Relaxed crystal structures

Sr2RhGa (R3m), relaxed in r2SCAN+rVV10:
{"group": "R3m", "cell": {"a": 4.282, "c": 24.484}, "sites": [["Sr", "3a", 0, 0, 0], ["Sr", "3a", 0, 0, 0.1721], ["Rh", "3a", 0, 0, 0.4191], ["Ga", "3a", 0, 0, 0.7528]]}

Sr2PdPt (Amm2), relaxed in r2SCAN+rVV10:
{"group": "Amm2", "cell": {"a": 4.483, "b": 4.197, "c": 11.119}, "sites": [["Sr", "2a", 0, 0, 0.138], ["Sr", "2b", 0.5, 0, 0.8577], ["Pt", "2a", 0, 0, 0.4252], ["Pd", "2b", 0.5, 0, 0.5695]]}

Sr2AuHg (Fm-3m), relaxed in r2SCAN+rVV10:
{"group": "Fm-3m", "cell": {"a": 7.705}, "sites": [["Sr", "8c", 0.25, 0.25, 0.25], ["Au", "4a", 0, 0, 0], ["Hg", "4b", 0.5, 0.5, 0.5]]}

SrAu (Pm-3m), relaxed in r2SCAN+rVV10:
{"group": "Pm-3m", "cell": {"a": 3.777}, "sites": [["Sr", "1a", 0, 0, 0], ["Au", "1b", 0.5, 0.5, 0.5]]}

Sr2PtHg (Amm2), relaxed in r2SCAN+rVV10:
{"group": "Amm2", "cell": {"a": 4.62, "b": 4.384, "c": 11.457}, "sites": [["Sr", "2a", 0, 0, 0.142], ["Sr", "2b", 0.5, 0, 0.8602], ["Pt", "2a", 0, 0, 0.4255], ["Hg", "2b", 0.5, 0, 0.5699]]}

Sr2HgIn (Fm-3m), relaxed in r2SCAN+rVV10:
{"group": "Fm-3m", "cell": {"a": 7.986}, "sites": [["Sr", "8c", 0.25, 0.25, 0.25], ["In", "4a", 0, 0, 0], ["Hg", "4b", 0.5, 0.5, 0.5]]}

Sr2SnGe (Amm2), relaxed in r2SCAN+rVV10:
{"group": "Amm2", "cell": {"a": 4.334, "b": 4.957, "c": 11.695}, "sites": [["Sr", "2a", 0, 0, 0.141], ["Sr", "2b", 0.5, 0, 0.8668], ["Ge", "2a", 0, 0, 0.4237], ["Sn", "2b", 0.5, 0, 0.5738]]}

Sr2PbSn (Amm2), relaxed in r2SCAN:
{"group": "Amm2", "cell": {"a": 4.606, "b": 5.102, "c": 12.156}, "sites": [["Sr", "2a", 0, 0, 0.136], ["Sr", "2b", 0.5, 0, 0.8688], ["Sn", "2a", 0, 0, 0.4206], ["Pb", "2b", 0.5, 0, 0.5839]]}

Sr2HgSn (P4/mmm), relaxed in r2SCAN+rVV10:
{"group": "P4/mmm", "cell": {"a": 5.634, "c": 4.004}, "sites": [["Sn", "1a", 0, 0, 0], ["Hg", "1c", 0.5, 0.5, 0], ["Sr", "2e", 0, 0.5, 0.5]]}

Sr2HgPb (Fm-3m), relaxed in r2SCAN+rVV10:
{"group": "Fm-3m", "cell": {"a": 8.039}, "sites": [["Sr", "8c", 0.25, 0.25, 0.25], ["Pb", "4a", 0, 0, 0], ["Hg", "4b", 0.5, 0.5, 0.5]]}

Sr2HgPb (P4/mmm), relaxed in r2SCAN:
{"group": "P4/mmm", "cell": {"a": 5.723, "c": 4.046}, "sites": [["Sr", "2e", 0, 0.5, 0.5], ["Hg", "1a", 0, 0, 0], ["Pb", "1c", 0.5, 0.5, 0]]}

Sr2AgGe (Amm2), relaxed in r2SCAN+rVV10:
{"group": "Amm2", "cell": {"a": 4.651, "b": 4.747, "c": 10.93}, "sites": [["Sr", "2a", 0, 0, 0.141], ["Sr", "2b", 0.5, 0, 0.8582], ["Ge", "2a", 0, 0, 0.44], ["Ag", "2b", 0.5, 0, 0.5549]]}

Sr2AuTl (Fm-3m), relaxed in r2SCAN:
{"group": "Fm-3m", "cell": {"a": 7.868}, "sites": [["Sr", "8c", 0.25, 0.25, 0.25], ["Au", "4a", 0, 0, 0], ["Tl", "4b", 0.5, 0.5, 0.5]]}

Sr2HgTl (Fm-3m), relaxed in r2SCAN+rVV10:
{"group": "Fm-3m", "cell": {"a": 7.97}, "sites": [["Sr", "8c", 0.25, 0.25, 0.25], ["Tl", "4a", 0, 0, 0], ["Hg", "4b", 0.5, 0.5, 0.5]]}
